Relaxed crystal structures

NiSi3 (Pm-3m), relaxed in r2SCAN:
{"group": "Pm-3m", "cell": {"a": 5.506}, "sites": [["Ni", "3c", 0, 0.5, 0.5], ["Si", "1a", 0, 0, 0], ["Si", "8g", 0.259, 0.259, 0.259]]}

NiSi3 (Cmcm), relaxed in r2SCAN:
{"group": "Cmcm", "cell": {"a": 3.801, "b": 18.332, "c": 3.842}, "sites": [["Ni", "4c", 0, 0.3173, 0.25], ["Si", "4c", 0, 0.0376, 0.25], ["Si", "4c", 0, 0.6113, 0.25], ["Si", "4c", 0, 0.7482, 0.25]]}

NiSi3 (Cmcm), no spin, relaxed in r2SCAN:
{"group": "Cmcm", "cell": {"a": 3.816, "b": 34.555, "c": 3.806}, "sites": [["Ni", "4c", 0, 0.8627, 0.25], ["Ni", "4c", 0, 0.7121, 0.25], ["Si", "4c", 0, 0.0198, 0.25], ["Si", "4c", 0, 0.5596, 0.25], ["Si", "4c", 0, 0.4014, 0.25], ["Si", "4c", 0, 0.1722, 0.25], ["Si", "4c", 0, 0.3279, 0.25], ["Si", "4c", 0, 0.2494, 0.25]]}

NiSi3 (Cmce), relaxed in r2SCAN:
{"group": "Cmce", "cell": {"a": 14.115, "b": 5.441, "c": 5.436}, "sites": [["Ni", "8d", 0.0875, 0, 0], ["Si", "8f", 0, 0.1563, 0.3437], ["Si", "16g", 0.1698, 0.3375, 0.1663]]}

NiSi3 (P-3m1), relaxed in r2SCAN:
{"group": "P-3m1", "cell": {"a": 3.815, "c": 94.346}, "sites": [["Ni", "2d", "1/3", "2/3", 0.1886], ["Ni", "2d", "1/3", "2/3", 0.7795], ["Ni", "2c", 0, 0, 0.2531], ["Ni", "2d", "1/3", "2/3", 0.286], ["Ni", "2d", "1/3", "2/3", 0.681], ["Ni", "2c", 0, 0, 0.3519], ["Ni", "2d", "1/3", "2/3", 0.3848], ["Ni", "2d", "1/3", "2/3", 0.5823], ["Ni", "2c", 0, 0, 0.4506], ["Ni", "2d", "1/3", "2/3", 0.4835], ["Si", "2c", 0, 0, 0.0125], ["Si", "2d", "1/3", "2/3", 0.979], ["Si", "2d", "1/3", "2/3", 0.9539], ["Si", "2c", 0, 0, 0.0546], ["Si", "2c", 0, 0, 0.0795], ["Si", "2d", "1/3", "2/3", 0.088], ["Si", "2d", "1/3", "2/3", 0.113], ["Si", "2d", "1/3", "2/3", 0.8786], ["Si", "2d", "1/3", "2/3", 0.8536], ["Si", "2c", 0, 0, 0.1548], ["Si", "2c", 0, 0, 0.1797], ["Si", "2d", "1/3", "2/3", 0.8053], ["Si", "2d", "1/3", "2/3", 0.2123], ["Si", "2c", 0, 0, 0.2283], ["Si", "2d", "1/3", "2/3", 0.7551], ["Si", "2d", "1/3", "2/3", 0.2613], ["Si", "2c", 0, 0, 0.2778], ["Si", "2d", "1/3", "2/3", 0.7057], ["Si", "2d", "1/3", "2/3", 0.3107], ["Si", "2c", 0, 0, 0.3272], ["Si", "2d", "1/3", "2/3", 0.6563], ["Si", "2d", "1/3", "2/3", 0.3601], ["Si", "2c", 0, 0, 0.3766], ["Si", "2d", "1/3", "2/3", 0.607], ["Si", "2d", "1/3", "2/3", 0.4095], ["Si", "2c", 0, 0, 0.4259], ["Si", "2d", "1/3", "2/3", 0.5576], ["Si", "2d", "1/3", "2/3", 0.4588], ["Si", "2c", 0, 0, 0.4753], ["Si", "2d", "1/3", "2/3", 0.5082]]}

NiSi3 (P63/mcm), relaxed in r2SCAN:
{"group": "P6_3/mcm", "cell": {"a": 6.537, "c": 6.675}, "sites": [["Ni", "4c", "1/3", "2/3", 0.25], ["Si", "12k", 0.3368, 0, 0.0692]]}

NiSi3 (I-4m2), no spin, relaxed in r2SCAN:
{"group": "I-4m2", "cell": {"a": 3.892, "c": 16.161}, "sites": [["Ni", "4e", 0, 0, 0.1705], ["Si", "2a", 0, 0, 0], ["Si", "4e", 0, 0, 0.3341], ["Si", "2c", 0, 0.5, 0.25], ["Si", "4f", 0, 0.5, 0.5824]]}

NiSi3 (R-3m), relaxed in r2SCAN:
{"group": "R-3m", "cell": {"a": 3.787, "c": 27.501}, "sites": [["Ni", "6c", 0, 0, 0.7768], ["Si", "6c", 0, 0, 0.6855], ["Si", "6c", 0, 0, 0.417], ["Si", "6c", 0, 0, 0.1381]]}

Ni5Si11 (Im-3m), no spin, relaxed in r2SCAN:
{"group": "Im-3m", "cell": {"a": 10.819}, "sites": [["Si", "2a", 0, 0, 0], ["Ni", "6b", 0, 0.5, 0.5], ["Ni", "24h", 0, 0.2526, 0.2526], ["Si", "16f", 0.1306, 0.1306, 0.1306], ["Si", "48k", 0.1242, 0.1242, 0.3757]]}

NiSi3 (R-3m), relaxed in r2SCAN:
{"group": "R-3m", "cell": {"a": 3.81, "c": 170.844}, "sites": [["Ni", "6c", 0, 0, 0.0273], ["Ni", "6c", 0, 0, 0.0817], ["Ni", "6c", 0, 0, 0.234], ["Ni", "6c", 0, 0, 0.2879], ["Ni", "6c", 0, 0, 0.3424], ["Ni", "6c", 0, 0, 0.397], ["Si", "6c", 0, 0, 0.0136], ["Si", "6c", 0, 0, 0.0409], ["Si", "6c", 0, 0, 0.0682], ["Si", "6c", 0, 0, 0.0959], ["Si", "6c", 0, 0, 0.1413], ["Si", "6c", 0, 0, 0.1551], ["Si", "6c", 0, 0, 0.1967], ["Si", "6c", 0, 0, 0.2105], ["Si", "6c", 0, 0, 0.2471], ["Si", "6c", 0, 0, 0.2742], ["Si", "6c", 0, 0, 0.3015], ["Si", "6c", 0, 0, 0.3288], ["Si", "6c", 0, 0, 0.3561], ["Si", "6c", 0, 0, 0.3834], ["Si", "6c", 0, 0, 0.4107], ["Si", "6c", 0, 0, 0.4377], ["Si", "6c", 0, 0, 0.4515], ["Si", "6c", 0, 0, 0.4931]]}
